Relaxed point defects in V4GaC3 (P63/mmc)

Each is one defect in a periodic cell, named by the atoms that it adds and removes. Nearby atoms may have rearranged, and its site needn't be the most stable one. Unless it was free, the lattice is the bulk crystal's, which may come from another functional.

One Ga vacancy (C54Ga17V72), relaxed in PBEsol:
143
Lattice="-8.6914 0 0 4.3457 -7.5269 0 0 0 22.3293" pbc="T T T"
C -2.897 -5.018 0.007
C 0 -5.016 0.009
C 2.897 -5.018 0.007
C -4.346 -2.508 0.007
C -1.447 -2.51 0.009
C 1.447 -2.51 0.009
C -5.794 0 0.007
C -2.898 0 0.007
C 0 0 0.007
V -4.346 -5.854 1.241
V -1.448 -5.854 1.234
V 1.448 -5.854 1.234
V -5.795 -3.344 1.234
V -2.897 -3.344 1.234
V 0 -3.345 1.247
V -7.242 -0.837 1.234
V -4.346 -0.836 1.239
V -1.449 -0.837 1.234
C -2.895 -6.692 2.436
C 0 -6.69 2.435
C 2.895 -6.692 2.436
C -4.346 -4.179 2.436
C -1.458 -4.187 2.443
C 1.458 -4.187 2.443
C -5.795 -1.673 2.435
C -2.896 -1.673 2.435
C 0 -1.662 2.443
V -1.452 -7.525 3.486
V 1.452 -7.525 3.486
V -2.89 -5.014 3.475
V 0 -5.021 3.491
V 2.89 -5.014 3.475
V -7.24 -2.507 3.491
V -4.346 -2.512 3.486
V -1.451 -2.507 3.491
V 0 -0.008 3.475
Ga -1.54 -5.848 5.582
Ga 1.54 -5.848 5.582
Ga -5.754 -3.427 5.582
Ga -2.937 -3.427 5.582
Ga 0 -3.345 5.582
Ga -7.294 -0.761 5.582
Ga -4.346 -0.836 5.582
Ga -1.398 -0.761 5.582
V -1.452 -7.525 7.679
V 1.452 -7.525 7.679
V -2.89 -5.014 7.69
V 0 -5.021 7.674
V 2.89 -5.014 7.69
V -7.24 -2.507 7.674
V -4.346 -2.512 7.679
V -1.451 -2.507 7.674
V 0 -0.008 7.69
C -2.895 -6.692 8.729
C 0 -6.69 8.73
C 2.895 -6.692 8.729
C -4.346 -4.179 8.729
C -1.458 -4.187 8.722
C 1.458 -4.187 8.722
C -5.795 -1.673 8.73
C -2.896 -1.673 8.73
C 0 -1.662 8.722
V -4.346 -5.854 9.924
V -1.448 -5.854 9.93
V 1.448 -5.854 9.93
V -5.795 -3.344 9.93
V -2.897 -3.344 9.93
V 0 -3.345 9.917
V -7.242 -0.837 9.93
V -4.346 -0.836 9.926
V -1.449 -0.837 9.93
C -2.897 -5.018 11.158
C 0 -5.016 11.156
C 2.897 -5.018 11.158
C -4.346 -2.508 11.158
C -1.447 -2.51 11.156
C 1.447 -2.51 11.156
C -5.794 0 11.158
C -2.898 0 11.158
C 0 0 11.158
V -2.897 -6.691 12.384
V 0 -6.69 12.383
V 2.897 -6.691 12.384
V -4.346 -4.181 12.384
V -1.448 -4.181 12.382
V 1.448 -4.181 12.382
V -5.795 -1.673 12.383
V -2.897 -1.673 12.383
V 0 -1.673 12.382
C -4.346 -5.854 13.582
C -1.449 -5.854 13.582
C 1.449 -5.854 13.582
C -5.795 -3.345 13.582
C -2.897 -3.345 13.582
C 0 -3.345 13.581
C -7.243 -0.836 13.582
C -4.346 -0.836 13.582
C -1.448 -0.836 13.582
V -2.897 -5.018 14.636
V 0 -5.018 14.636
V 2.897 -5.018 14.636
V -4.346 -2.509 14.637
V -1.449 -2.509 14.636
V 1.449 -2.509 14.636
V -5.794 0 14.637
V -2.897 0 14.637
V 0 0 14.636
Ga -2.897 -6.691 16.747
Ga 0 -6.691 16.747
Ga 2.897 -6.691 16.747
Ga -4.346 -4.181 16.747
Ga -1.449 -4.182 16.747
Ga 1.449 -4.182 16.747
Ga -5.794 -1.673 16.747
Ga -2.897 -1.673 16.747
Ga 0 -1.673 16.747
V -2.897 -5.018 18.858
V 0 -5.018 18.858
V 2.897 -5.018 18.858
V -4.346 -2.509 18.857
V -1.449 -2.509 18.858
V 1.449 -2.509 18.858
V -5.794 0 18.857
V -2.897 0 18.857
V 0 0 18.858
C -4.346 -5.854 19.912
C -1.449 -5.854 19.912
C 1.449 -5.854 19.912
C -5.795 -3.345 19.912
C -2.897 -3.345 19.912
C 0 -3.345 19.913
C -7.243 -0.836 19.912
C -4.346 -0.836 19.912
C -1.448 -0.836 19.912
V -2.897 -6.691 21.11
V 0 -6.69 21.111
V 2.897 -6.691 21.11
V -4.346 -4.181 21.11
V -1.448 -4.181 21.112
V 1.448 -4.181 21.112
V -5.795 -1.673 21.111
V -2.897 -1.673 21.111
V 0 -1.673 21.112
